Relaxed structures from a DFT study of an O vacancy holding one H in amorphous In-Ga oxide (In:Ga = 1:5)

They can include metastable forms and reference structures, such as a clean host or a free molecule. Learned potentials proposed many of the starting structures, and made any amorphous part.

A periodic cell (Ga60HIn12O107, charge -1), relaxed in HSE06:
180
Lattice="13.0556 0 0 0 13.0556 0 0 0 13.0556" pbc="T T T"
O 0.088 6.927 0.121
Ga 9.822 9.961 0.07
O 11.548 5.046 0.2
O 9.349 11.73 0.205
In 7.824 7.745 0.285
Ga 0.342 4.782 0.562
O 0.216 2.884 0.701
Ga 11.322 6.903 0.733
Ga 4.497 9.251 0.746
O 9.484 6.533 0.839
In 1.977 7.642 0.807
O 5.751 3.28 0.934
O 2.171 5.467 0.936
O 11.17 8.825 0.877
O 4.562 0.591 0.973
Ga 4.106 2.358 1.057
Ga 5.472 5.079 1.164
O 7.074 5.868 1.228
O 3.833 10.897 1.309
O 8.466 9.393 1.375
O 6.569 12.056 1.389
O 9.139 3.688 1.458
O 12.627 11.305 1.505
Ga 1.793 11.035 1.649
O 10.175 0.663 1.704
O 3.732 8.091 1.928
O 1.135 9.284 1.895
Ga 8.609 5.361 2.016
Ga 12.305 9.586 2.09
Ga 4.878 12.215 2.111
O 0.084 0.71 2.245
In 8.556 12.066 2.174
O 3.026 3.042 2.317
Ga 11.614 12.656 2.462
Ga 0.164 2.556 2.558
O 0.537 4.514 2.621
Ga 2.621 4.851 2.649
O 4.488 5.537 2.624
O 11.722 6.66 2.565
O 6.457 8.044 2.768
In 9.414 2.222 2.896
O 10.382 11.241 2.939
Ga 7.849 9.126 3.107
Ga 4.868 7.29 3.151
O 2.091 11.946 3.211
O 11.443 2.818 3.381
O 8.253 0.671 3.625
O 9.174 5.824 3.693
O 1.367 6.962 3.744
O 7.669 10.857 3.686
Ga 12.986 5.867 3.846
Ga 10.444 7.203 3.751
Ga 0.91 0.208 3.94
O 7.696 3.611 3.897
O 12.149 9.274 3.898
O 4.817 11.896 3.906
O 9.435 8.689 4
O 1.3 2.041 4.076
O 4.744 2.087 4.284
Ga 3.034 2.681 4.411
O 12.171 12.84 4.363
O 2.821 4.562 4.5
Ga 10.546 10.167 4.576
In 1.061 8.746 4.667
Ga 6.126 3.073 4.828
Ga 6.253 11.077 4.809
O 4.226 7.239 4.896
Ga 3.211 11.599 4.865
O 2.883 9.727 5.041
Ga 11.781 3.333 5.081
Ga 8.679 4.666 5.059
O 11.553 6.575 5.072
O 6.017 9.395 5.314
Ga 8.014 0.537 5.41
O 0.049 4.527 5.359
H 0.352 10.534 5.54
O 5.517 4.657 5.634
O 1.877 12.749 5.584
O 10.024 3.553 5.698
Ga 3.844 5.6 5.694
Ga 11.057 12.263 5.74
Ga 4.384 8.873 5.792
O 6.886 12.294 6.049
O 7.295 2.135 6.055
O 9.715 0.531 6.18
O 11.986 2.102 6.443
O 2.571 2.766 6.433
O 10.547 9.039 6.419
O 8.065 5.64 6.46
O 4.203 11.551 6.537
Ga 1.334 4.153 6.625
Ga 11.729 7.582 6.578
O 0.383 8.18 6.643
Ga 0.878 11.591 6.602
O 2.335 5.616 6.921
Ga 10.158 2.135 6.992
Ga 6.328 5.416 7.184
O 12.356 12.349 7.232
O 4.922 1.288 7.306
Ga 5.576 12.672 7.35
O 4.652 6.268 7.48
O 4.423 9.005 7.649
Ga 3.254 1.753 7.806
Ga 13.045 1.827 7.907
Ga 7.148 2.187 7.897
O 10.938 6.671 7.949
O 1.789 10.717 7.932
In 8.875 6.934 7.967
Ga 10.309 9.944 7.986
O 6.243 3.793 8.2
Ga 3.654 10.647 8.211
O 0.612 3.527 8.283
O 1.582 0.926 8.375
O 9.011 2.579 8.355
O 6.871 6.821 8.421
O 7.251 0.444 8.501
Ga 3.089 6.172 8.518
In 0.8 8.965 8.531
O 10.037 11.712 8.656
Ga 5.519 8.008 8.76
O 9.014 8.918 8.783
O 11.518 1.295 8.861
O 11.855 9.609 8.932
O 5.046 11.767 8.885
O 2.336 7.72 9.02
Ga 11.702 12.477 8.995
O 3.913 2.359 9.512
Ga 8.578 12.679 9.487
Ga 5.005 3.864 9.572
O 9.216 5.667 9.593
O 0.078 5.919 9.65
Ga 11.153 5.921 9.675
O 3.514 4.921 9.81
O 6.368 9.272 9.876
Ga 0.205 4.036 10.083
O 11.393 4.08 10.056
O 3.353 10.137 10.074
Ga 1.231 0.552 10.186
In 10.135 2.483 10.175
O -0.001 12.23 10.227
O 4.553 7.429 10.252
Ga 8.159 9.435 10.319
Ga 5.928 11.036 10.279
O 7.777 11.298 10.352
O 9.469 0.604 10.742
Ga 7.873 5.236 10.716
Ga 2.933 8.388 10.715
O 0.55 8.727 10.715
Ga 11.74 8.967 10.693
O 0.408 2.088 10.845
O 6.341 4.104 10.819
O 2.825 0.147 10.971
O 11.354 7.214 11.056
Ga 3.978 1.55 11.179
Ga 0.397 6.825 11.262
O 7.267 6.741 11.493
O 5.736 1.26 11.581
O 8.738 3.912 11.731
O 0.885 4.623 11.731
O 2.25 6.923 11.704
Ga 5.5 7.087 11.747
O 11.2 10.345 11.717
In 3.265 11.275 11.84
In 2.95 4.896 11.931
O 8.904 8.931 11.857
O 5.337 11.608 11.905
O 10.718 2.386 12.298
O 3.454 2.843 12.394
In 7.012 2.777 12.381
In 12.711 11.53 12.367
Ga 12.526 1.871 12.463
O 3.13 9.167 12.504
O 11.762 0.225 12.582
Ga 9.801 0.43 12.742
O 4.703 5.735 12.68
O 5.866 8.51 12.886
Ga 6.252 13.027 12.887
O 7.914 1.016 13.03
Ga 10.141 3.978 12.987
O 1.603 11.625 12.954

A periodic cell (Ga60In12O108), relaxed in r2SCAN:
180
Lattice="13.0556 0 0 0 13.0556 0 0 0 13.0556" pbc="T T T"
O 1.582 11.511 0.021
O 7.898 1.03 0.133
In 7.886 7.705 0.122
O 11.673 5.044 0.202
O 9.325 11.722 0.246
Ga 0.393 4.574 0.575
O 9.517 6.372 0.616
O 0.232 2.711 0.74
Ga 11.354 6.913 0.651
In 1.937 7.654 0.704
O 2.075 5.476 0.95
O 11.058 8.822 0.89
Ga 4.638 9.153 0.936
O 4.567 0.616 1.043
O 5.805 3.356 0.969
Ga 4.155 2.41 1.105
Ga 5.489 5.152 1.201
O 8.407 9.337 1.29
O 9.109 3.686 1.376
O 7.03 6.084 1.437
O 3.861 10.844 1.374
O 6.532 12.009 1.43
O 12.405 11.243 1.494
O 10.17 0.652 1.732
Ga 1.919 10.924 1.743
Ga 8.608 5.36 1.937
O 3.545 8.074 1.963
O 1.092 9.254 2.105
Ga 12.248 9.523 2.088
In 8.496 12.121 2.193
Ga 4.864 12.222 2.18
O 0.044 0.594 2.326
O 3.042 3.118 2.336
O 11.769 6.733 2.484
Ga 11.551 12.612 2.516
Ga 0.127 2.45 2.608
O 0.483 4.386 2.631
O 5.995 8.535 2.619
Ga 2.569 4.958 2.715
O 4.46 5.574 2.655
In 9.358 2.242 2.87
Ga 7.705 9.145 2.964
O 10.258 11.35 3.145
Ga 4.713 7.337 3.179
O 2.087 11.873 3.292
O 11.423 2.717 3.454
O 8.164 0.696 3.615
O 9.223 5.805 3.597
O 1.426 6.743 3.639
Ga 10.465 7.193 3.701
O 7.66 10.824 3.698
O 7.692 3.617 3.836
Ga 12.951 5.751 3.786
O 9.318 8.614 3.868
O 12.071 9.26 3.929
Ga 0.897 0.127 3.99
O 4.787 11.856 3.969
O 1.331 1.956 4.082
O 4.777 2.047 4.268
Ga 3.063 2.662 4.323
In 1.115 8.617 4.435
Ga 10.391 10.051 4.447
O 2.819 4.518 4.548
O 12.184 12.705 4.471
Ga 6.141 3.072 4.807
Ga 6.242 11.017 4.825
O 4.146 7.219 4.933
Ga 8.651 4.714 4.982
O 11.595 6.442 4.957
Ga 3.19 11.538 4.953
Ga 11.76 3.293 5.147
O 2.818 9.681 5.096
Ga 7.97 0.518 5.399
O 0.079 4.423 5.4
O 5.989 9.346 5.372
O 5.539 4.654 5.624
O 1.841 12.689 5.625
O 9.994 3.627 5.668
Ga 3.85 5.55 5.744
Ga 4.347 8.83 5.85
O 6.883 12.253 6.047
Ga 11.204 12.621 5.981
O 7.331 2.16 6.052
O 10.392 10.955 6.06
O 9.672 0.621 6.173
O 8.063 5.671 6.383
O 0.318 8.294 6.445
O 2.627 2.701 6.457
Ga 11.777 7.388 6.523
O 10.23 8.427 6.477
O 11.831 2.076 6.577
O 4.173 11.597 6.622
Ga 1.372 4.071 6.66
Ga 9.923 2.286 6.963
O 2.326 5.574 6.965
Ga 6.369 5.443 7.18
Ga 1.22 12.285 7.257
O 5.055 1.311 7.366
O 12.446 12.493 7.411
Ga 5.649 12.636 7.416
O 4.664 6.27 7.485
O 4.445 9.006 7.691
Ga 10.264 9.958 7.669
Ga 3.368 1.801 7.839
O 11.096 6.339 7.836
In 9.018 7.033 7.785
Ga 6.982 2.149 7.889
O 1.851 10.761 7.973
Ga 12.877 1.839 8.084
O 6.188 3.818 8.192
O 0.67 3.434 8.345
Ga 3.715 10.629 8.295
O 1.597 0.788 8.366
O 8.893 2.613 8.409
O 6.962 6.852 8.369
In 0.772 9.003 8.387
O 7.257 0.402 8.47
Ga 3.093 6.199 8.543
O 9.065 9.002 8.729
O 11.815 9.686 8.704
O 10.014 11.748 8.735
Ga 5.592 7.996 8.751
O 2.325 7.779 8.957
O 5.074 11.777 8.954
O 11.503 1.233 9.129
Ga 11.654 12.406 9.188
O 9.23 5.704 9.477
Ga 8.571 12.69 9.523
O 3.912 2.334 9.559
Ga 4.992 3.882 9.601
Ga 11.173 5.856 9.613
O 0.148 5.872 9.683
O 3.484 4.908 9.816
O 6.39 9.26 9.896
Ga 0.248 4.026 10.139
O 11.425 4.044 10.086
O 3.423 10.141 10.145
In 10.057 2.513 10.223
O 4.548 7.392 10.198
Ga 8.206 9.494 10.237
Ga 1.268 0.479 10.279
O 0.081 12.121 10.27
Ga 5.924 11.009 10.365
O 7.765 11.322 10.422
Ga 11.646 9.036 10.479
Ga 7.888 5.228 10.577
O 0.482 8.826 10.557
Ga 2.955 8.396 10.689
O 9.303 0.676 10.841
O 6.354 4.088 10.816
O 0.467 2.026 10.863
O 11.33 7.265 10.879
O 2.863 0.095 11.056
Ga 4.004 1.524 11.244
Ga 0.343 6.98 11.165
O 7.229 6.66 11.457
O 5.774 1.258 11.62
O 2.207 6.926 11.616
O 11.157 10.361 11.62
O 8.783 3.933 11.655
Ga 5.476 7.095 11.721
O 0.935 4.479 11.795
O 8.939 8.918 11.77
In 2.95 4.907 11.94
In 3.295 11.206 11.979
O 5.347 11.613 11.982
O 10.727 2.408 12.348
Ga 12.5 1.808 12.436
In 7.065 2.79 12.4
O 3.509 2.852 12.43
In 12.694 11.453 12.416
O 11.714 0.169 12.503
O 3.194 9.099 12.56
O 4.675 5.784 12.726
Ga 9.773 0.433 12.768
O 5.889 8.498 12.844
Ga 10.181 4.069 12.944
Ga 6.252 13.034 12.946
O 0.028 7.222 13.019
Ga 9.803 9.973 13.051

A periodic cell (Ga60HIn12O107, charge +1), relaxed in r2SCAN:
180
Lattice="13.0556 0 0 0 13.0556 0 0 0 13.0556" pbc="T T T"
O 7.965 1.056 0.012
O 0.141 6.927 0.029
In 7.866 7.799 0.111
O 1.602 11.525 0.1
Ga 11.316 7.099 0.208
O 11.555 5.092 0.285
O 9.359 11.783 0.271
O 9.535 6.566 0.489
Ga 0.326 4.787 0.598
In 2.011 7.625 0.749
O 0.171 2.864 0.754
Ga 4.604 9.186 0.761
O 4.646 0.586 1.004
O 5.841 3.308 0.958
O 2.162 5.444 0.966
Ga 4.201 2.363 1.081
Ga 5.561 5.112 1.147
O 7.13 5.984 1.185
O 9.157 3.702 1.34
O 8.687 9.312 1.308
O 3.964 10.837 1.381
O 6.636 12.024 1.379
O 12.183 11.119 1.507
O 10.22 0.7 1.745
Ga 8.744 5.444 1.762
Ga 2.073 10.884 1.759
O 3.75 8.053 1.92
O 1.188 9.249 1.972
O 11.569 7.72 2.063
O 0.077 0.621 2.22
Ga 12.359 9.408 2.152
Ga 4.98 12.218 2.16
O 3.097 3.043 2.328
In 8.561 12.13 2.251
Ga 0.115 2.504 2.604
Ga 2.765 4.862 2.624
O 4.591 5.535 2.639
Ga 11.591 12.624 2.583
O 0.435 4.493 2.679
O 6.405 8.217 2.665
In 9.386 2.312 2.9
Ga 7.94 9.123 3.024
Ga 4.909 7.312 3.166
O 10.265 11.456 3.339
O 2.141 11.892 3.261
O 9.364 5.889 3.437
O 11.441 2.738 3.496
Ga 10.579 7.311 3.542
O 8.167 0.76 3.598
O 7.64 10.818 3.643
O 1.462 6.89 3.723
O 7.625 3.725 3.773
Ga 0.964 0.169 3.937
O 4.856 11.878 3.947
O 9.503 8.723 3.984
O 12.333 9.531 4.033
O 1.333 2.006 4.057
Ga 0.278 5.618 4.154
O 4.787 2.061 4.304
Ga 3.065 2.655 4.397
O 12.242 12.898 4.417
O 2.774 4.548 4.479
In 1.15 8.7 4.609
Ga 10.638 10.165 4.698
Ga 6.161 3.097 4.781
Ga 8.589 4.894 4.824
O 11.758 6.604 4.794
Ga 6.268 10.983 4.816
O 4.198 7.203 4.89
Ga 3.249 11.581 4.917
O 2.9 9.721 5.049
Ga 11.646 3.345 5.197
Ga 8.006 0.467 5.374
O 6.017 9.32 5.37
O 9.826 3.691 5.493
O 0.058 4.378 5.565
O 5.48 4.649 5.612
O 1.943 12.747 5.571
Ga 3.788 5.56 5.715
Ga 4.366 8.815 5.817
Ga 11.305 12.357 5.898
O 6.92 12.217 6.046
O 7.431 2.164 6.055
O 9.671 0.512 6.233
O 7.985 5.814 6.263
O 10.58 8.985 6.319
O 2.69 2.683 6.462
Ga 11.795 7.533 6.45
O 0.405 8.259 6.576
O 4.207 11.589 6.597
Ga 9.614 2.34 6.814
O 11.502 2.407 6.774
Ga 1.349 3.913 6.841
O 2.278 5.474 6.977
Ga 6.301 5.444 7.128
Ga 1.328 12.374 7.237
O 12.64 12.948 7.223
O 5.126 1.303 7.305
Ga 5.657 12.595 7.398
O 4.593 6.306 7.471
H 9.684 12.332 7.583
O 4.378 8.992 7.66
O 10.986 6.557 7.769
In 8.9 6.948 7.838
Ga 3.433 1.729 7.851
Ga 6.875 2.13 7.875
Ga 10.336 9.957 7.878
O 1.808 10.743 7.892
Ga 12.583 1.607 7.995
O 6.164 3.843 8.157
Ga 3.669 10.631 8.251
O 2.007 0.613 8.448
O 8.788 2.601 8.424
O 0.61 3.121 8.377
O 6.886 6.756 8.409
O 9.722 11.743 8.373
O 7.205 0.394 8.503
Ga 3.01 6.188 8.535
In 0.72 9.055 8.533
O 8.957 8.943 8.589
Ga 5.497 7.935 8.697
O 11.739 9.426 8.915
O 5.037 11.769 8.94
O 2.263 7.763 9.013
O 11.496 1.141 9.371
O 4.037 2.342 9.538
O 9.27 5.667 9.468
Ga 5 3.943 9.586
O 0.142 5.801 9.572
Ga 11.21 5.863 9.564
Ga 8.438 12.646 9.556
O 3.442 4.894 9.8
O 6.327 9.223 9.804
Ga 0.22 3.904 10.129
O 11.401 4.04 10.098
Ga 8.123 9.414 10.143
O 3.403 10.143 10.125
In 10.021 2.502 10.152
O 4.53 7.372 10.2
Ga 1.383 0.507 10.256
Ga 5.84 10.943 10.345
O 7.705 11.248 10.415
O 0.246 12.158 10.423
Ga 11.451 12.658 10.439
Ga 7.918 5.239 10.589
Ga 2.961 8.392 10.701
O 0.482 8.779 10.735
O 9.55 0.41 10.777
O 6.37 4.141 10.807
Ga 11.642 9.047 10.813
O 0.566 2.05 10.93
O 11.391 7.136 11.017
O 11.083 10.9 11.137
O 2.931 0.157 11.16
Ga 4.09 1.548 11.216
Ga 0.435 6.823 11.154
O 7.294 6.745 11.37
O 5.855 1.243 11.572
O 8.819 3.883 11.607
O 2.275 6.908 11.647
Ga 5.519 7.043 11.677
O 8.96 8.987 11.669
O 0.871 4.597 11.761
In 2.945 4.868 11.944
In 3.244 11.268 11.929
O 5.334 11.573 11.977
O 10.752 2.306 12.309
O 11.786 0.121 12.367
In 7.067 2.815 12.379
O 3.566 2.858 12.415
Ga 12.597 1.81 12.482
O 3.168 9.14 12.542
In 12.73 11.267 12.534
O 4.71 5.754 12.691
O 5.911 8.523 12.764
Ga 9.805 0.502 12.872
Ga 10.237 3.968 12.891
O 11.405 9.09 12.858
Ga 9.768 10.075 12.949
Ga 6.296 13.012 12.892

A periodic cell (Ga60HIn12O107, charge +1), relaxed in HSE06:
180
Lattice="13.0556 0 0 0 13.0556 0 0 0 13.0556" pbc="T T T"
O 0.146 6.915 0.042
In 7.871 7.788 0.12
O 1.615 11.527 0.08
O 11.549 5.095 0.244
Ga 11.323 7.106 0.225
O 9.371 11.772 0.281
O 9.549 6.589 0.528
Ga 0.312 4.793 0.615
Ga 4.58 9.194 0.725
O 0.151 2.869 0.758
In 2.018 7.62 0.75
O 5.847 3.297 0.926
O 4.648 0.582 0.999
O 2.158 5.451 0.997
Ga 4.209 2.356 1.059
Ga 5.587 5.101 1.118
O 7.162 5.94 1.129
O 8.681 9.301 1.315
O 9.198 3.713 1.374
O 3.973 10.832 1.381
O 6.641 12.046 1.373
O 12.192 11.108 1.511
O 10.208 0.697 1.734
Ga 2.086 10.885 1.739
Ga 8.761 5.451 1.779
O 3.785 8.044 1.903
O 1.203 9.252 1.914
O 11.584 7.733 2.081
O 0.057 0.629 2.212
Ga 12.396 9.406 2.173
Ga 4.983 12.215 2.151
O 3.13 3.046 2.315
In 8.562 12.123 2.253
Ga 0.085 2.51 2.608
Ga 2.847 4.857 2.605
O 4.638 5.534 2.617
Ga 11.584 12.62 2.578
O 0.348 4.502 2.669
O 6.507 8.098 2.731
In 9.391 2.297 2.894
Ga 7.967 9.113 3.043
Ga 4.943 7.31 3.161
O 2.137 11.889 3.243
O 10.263 11.46 3.332
O 11.418 2.714 3.524
O 9.36 5.908 3.455
O 8.181 0.759 3.599
Ga 10.589 7.319 3.554
O 7.622 10.811 3.62
O 7.633 3.728 3.796
O 1.439 6.918 3.769
Ga 0.964 0.169 3.912
O 4.847 11.875 3.936
O 1.344 2.003 4.021
O 9.538 8.745 3.994
O 12.37 9.552 4.046
Ga 0.275 5.619 4.143
O 4.782 2.08 4.322
Ga 3.061 2.662 4.393
O 12.25 12.9 4.403
O 2.784 4.56 4.451
In 1.135 8.692 4.688
Ga 10.665 10.185 4.709
Ga 6.16 3.11 4.787
Ga 8.591 4.905 4.839
O 11.757 6.611 4.811
Ga 6.264 10.995 4.804
O 4.206 7.204 4.877
Ga 3.24 11.574 4.906
O 2.887 9.717 5.062
Ga 11.632 3.356 5.209
Ga 8.004 0.48 5.373
O 5.999 9.341 5.36
O 9.826 3.72 5.533
O 0.06 4.368 5.551
O 5.474 4.656 5.615
O 1.933 12.735 5.553
Ga 3.785 5.568 5.708
Ga 4.363 8.813 5.81
Ga 11.314 12.375 5.886
O 6.905 12.234 6.029
O 7.423 2.166 6.059
O 9.662 0.523 6.232
O 7.978 5.817 6.279
O 10.598 8.998 6.333
O 2.675 2.683 6.455
Ga 11.776 7.527 6.47
O 0.385 8.246 6.623
O 4.192 11.596 6.593
Ga 9.612 2.344 6.823
O 11.494 2.408 6.776
Ga 1.337 3.912 6.841
O 2.283 5.459 6.973
Ga 6.289 5.449 7.129
Ga 1.329 12.381 7.224
O 12.646 12.963 7.211
O 5.119 1.299 7.326
Ga 5.644 12.594 7.388
O 4.582 6.307 7.46
H 9.663 12.289 7.536
O 4.376 8.991 7.653
Ga 3.426 1.739 7.844
O 10.964 6.56 7.789
Ga 6.873 2.125 7.874
In 8.882 6.925 7.867
Ga 10.334 9.928 7.899
O 1.794 10.746 7.879
Ga 12.573 1.612 7.994
O 6.162 3.841 8.155
Ga 3.657 10.625 8.239
O 9.702 11.716 8.332
O 2.006 0.617 8.439
O 8.791 2.584 8.436
O 0.6 3.122 8.375
O 6.865 6.767 8.402
O 7.203 0.391 8.5
Ga 3.01 6.186 8.525
O 8.958 8.917 8.608
In 0.721 9.065 8.553
Ga 5.491 7.951 8.707
O 11.744 9.436 8.939
O 5.035 11.749 8.924
O 2.253 7.751 9.012
O 11.504 1.137 9.375
O 4.021 2.363 9.53
O 9.261 5.661 9.489
Ga 8.455 12.643 9.527
Ga 5.005 3.95 9.583
O 0.133 5.788 9.594
Ga 11.205 5.863 9.578
O 3.463 4.919 9.808
O 6.325 9.236 9.809
Ga 0.209 3.905 10.139
O 11.393 4.034 10.093
O 3.352 10.142 10.105
Ga 1.38 0.524 10.246
In 10.03 2.492 10.153
O 4.53 7.398 10.213
Ga 8.119 9.411 10.15
Ga 5.861 10.965 10.33
O 7.717 11.251 10.39
O 0.253 12.179 10.434
Ga 11.466 12.664 10.456
Ga 7.921 5.233 10.619
Ga 2.942 8.388 10.695
O 0.491 8.763 10.735
O 9.565 0.394 10.758
O 6.378 4.128 10.799
Ga 11.661 9.049 10.834
O 0.558 2.056 10.933
O 11.398 7.139 11.014
O 2.927 0.17 11.144
Ga 4.079 1.562 11.202
Ga 0.43 6.815 11.166
O 11.124 10.904 11.159
O 7.288 6.743 11.377
O 5.834 1.242 11.568
O 8.812 3.873 11.627
O 2.272 6.91 11.663
Ga 5.517 7.045 11.683
O 8.935 9 11.685
O 0.881 4.591 11.774
In 2.939 4.874 11.945
In 3.229 11.274 11.882
O 5.321 11.572 11.957
O 10.743 2.301 12.3
O 11.787 0.134 12.374
In 7.06 2.797 12.353
O 3.562 2.864 12.406
Ga 12.59 1.822 12.483
O 3.162 9.151 12.524
In 12.734 11.299 12.557
O 4.71 5.741 12.679
O 5.913 8.502 12.792
Ga 9.797 0.489 12.868
Ga 10.235 3.955 12.899
O 11.39 9.071 12.854
Ga 6.281 13.012 12.884
O 7.959 1.044 13.021
Ga 9.764 10.058 12.971

A periodic cell (Ga60HIn12O107, charge +1), relaxed in r2SCAN:
180
Lattice="13.0556 0 0 0 13.0556 0 0 0 13.0556" pbc="T T T"
O 7.962 1.068 0.108
O 1.576 11.457 0.134
O 11.619 5.079 0.283
Ga 11.328 7.048 0.316
O 11.318 9.049 0.283
O 9.344 11.761 0.327
O 9.523 6.462 0.464
Ga 0.356 4.662 0.593
In 1.969 7.639 0.671
O 0.164 2.775 0.789
Ga 4.689 9.124 0.921
O 4.631 0.615 1.047
O 5.841 3.365 0.993
O 2.092 5.451 0.96
Ga 4.197 2.401 1.126
Ga 5.533 5.167 1.183
O 8.565 9.292 1.228
O 9.093 3.683 1.311
O 7.07 6.12 1.345
O 3.934 10.824 1.383
O 6.599 12.007 1.399
O 12.1 11.154 1.633
Ga 8.661 5.409 1.782
Ga 2.04 10.843 1.806
O 10.188 0.616 1.857
O 3.574 8.063 1.948
O 1.101 9.225 2.024
Ga 12.223 9.294 1.998
O 11.725 7.389 2.16
Ga 4.94 12.22 2.167
O 0.052 0.59 2.346
In 8.514 12.15 2.28
O 3.065 3.073 2.356
O 4.507 5.56 2.647
O 6.036 8.498 2.564
Ga 0.112 2.468 2.654
O 0.468 4.43 2.72
Ga 2.652 4.896 2.672
Ga 11.577 12.605 2.711
In 9.335 2.304 2.9
Ga 7.762 9.089 2.872
Ga 4.728 7.332 3.18
O 2.083 11.838 3.324
O 9.382 5.732 3.435
O 8.004 0.792 3.521
O 11.41 2.728 3.51
Ga 10.566 7.139 3.514
O 7.629 10.756 3.608
O 1.487 6.792 3.715
O 7.638 3.706 3.791
O 9.355 8.525 3.777
O 10.162 11.535 3.779
O 12.178 9.388 3.906
Ga 0.921 0.136 4.036
O 4.828 11.852 3.951
O 1.324 1.976 4.118
Ga 0.231 5.594 4.17
O 4.778 2.058 4.306
Ga 3.057 2.65 4.396
In 1.129 8.693 4.404
O 2.784 4.525 4.534
Ga 10.471 9.843 4.539
O 12.208 12.796 4.566
Ga 6.133 3.121 4.781
O 11.716 6.512 4.833
Ga 6.257 10.957 4.79
Ga 8.602 4.845 4.883
O 4.156 7.205 4.928
Ga 3.234 11.552 4.94
O 2.867 9.696 5.051
Ga 11.657 3.312 5.217
Ga 7.863 0.55 5.308
O 6.002 9.303 5.37
O 9.863 3.699 5.588
O 0.066 4.347 5.59
O 5.514 4.679 5.613
O 1.946 12.751 5.619
Ga 10.835 12.247 5.699
Ga 3.805 5.548 5.752
Ga 4.345 8.818 5.843
O 9.588 0.623 5.983
O 7.364 2.215 6.042
O 6.888 12.225 5.99
O 10.496 8.931 6.199
O 8.025 5.853 6.268
Ga 11.794 7.565 6.404
O 0.413 8.282 6.416
O 2.7 2.667 6.516
O 4.196 11.605 6.623
O 11.556 2.288 6.749
Ga 9.663 2.298 6.832
Ga 1.384 3.928 6.849
O 2.306 5.482 7.02
Ga 6.351 5.482 7.136
Ga 1.477 12.389 7.313
O 5.148 1.312 7.358
Ga 5.684 12.602 7.396
O 12.74 12.941 7.428
O 4.639 6.3 7.466
O 4.422 9.013 7.681
Ga 10.427 10.295 7.655
O 11.015 6.64 7.77
In 8.946 7.113 7.799
Ga 3.464 1.751 7.914
Ga 6.903 2.143 7.876
O 1.877 10.745 7.926
H 12.206 12.411 8.041
Ga 12.589 1.72 8.117
O 6.205 3.871 8.177
Ga 3.729 10.639 8.305
O 7.292 0.378 8.41
O 8.82 2.581 8.422
O 0.631 3.189 8.421
O 6.941 6.854 8.365
In 0.801 9.013 8.371
O 2.065 0.621 8.532
O 9.083 9.16 8.471
Ga 3.096 6.195 8.557
Ga 5.576 8.014 8.729
O 11.846 9.573 8.654
O 10.197 11.864 8.856
O 2.314 7.766 8.981
O 5.09 11.788 8.952
O 11.503 1.214 9.446
O 9.258 5.745 9.425
Ga 8.599 12.686 9.436
Ga 11.189 5.92 9.548
O 4.063 2.337 9.6
Ga 5.039 3.924 9.613
O 0.119 5.832 9.611
O 3.499 4.902 9.824
O 6.43 9.279 9.819
Ga 8.253 9.558 10.049
O 11.38 4.091 10.114
In 10.016 2.524 10.207
Ga 0.2 3.951 10.168
O 4.565 7.404 10.18
O 3.447 10.161 10.159
Ga 1.348 0.455 10.323
Ga 11.303 12.556 10.344
Ga 5.933 11.005 10.363
O 7.777 11.348 10.359
O 0.133 12.154 10.408
Ga 7.934 5.225 10.54
Ga 11.686 9.122 10.479
O 0.496 8.832 10.589
Ga 2.988 8.414 10.691
O 9.503 0.485 10.849
O 6.408 4.11 10.821
O 11.348 7.313 10.891
O 0.564 2.028 10.954
Ga 0.412 6.952 11.091
O 2.904 0.122 11.239
Ga 4.066 1.529 11.279
O 11.13 10.719 11.317
O 7.252 6.676 11.37
O 5.846 1.27 11.634
O 8.838 3.906 11.603
O 2.262 6.912 11.586
O 8.983 9.009 11.61
Ga 5.491 7.06 11.692
O 0.897 4.525 11.791
In 2.942 4.873 11.944
In 3.296 11.22 12.015
O 5.377 11.605 11.984
O 11.711 0.109 12.379
O 10.742 2.336 12.381
In 7.084 2.828 12.427
Ga 12.555 1.788 12.466
O 3.561 2.867 12.456
O 3.22 9.101 12.56
In 12.684 11.33 12.64
O 4.687 5.773 12.713
O 5.914 8.501 12.781
Ga 9.783 0.485 12.887
Ga 10.231 4.018 12.912
Ga 9.78 10.065 12.924
Ga 6.3 13.03 12.93
O 0.104 7.065 12.954
In 7.916 7.768 13.032
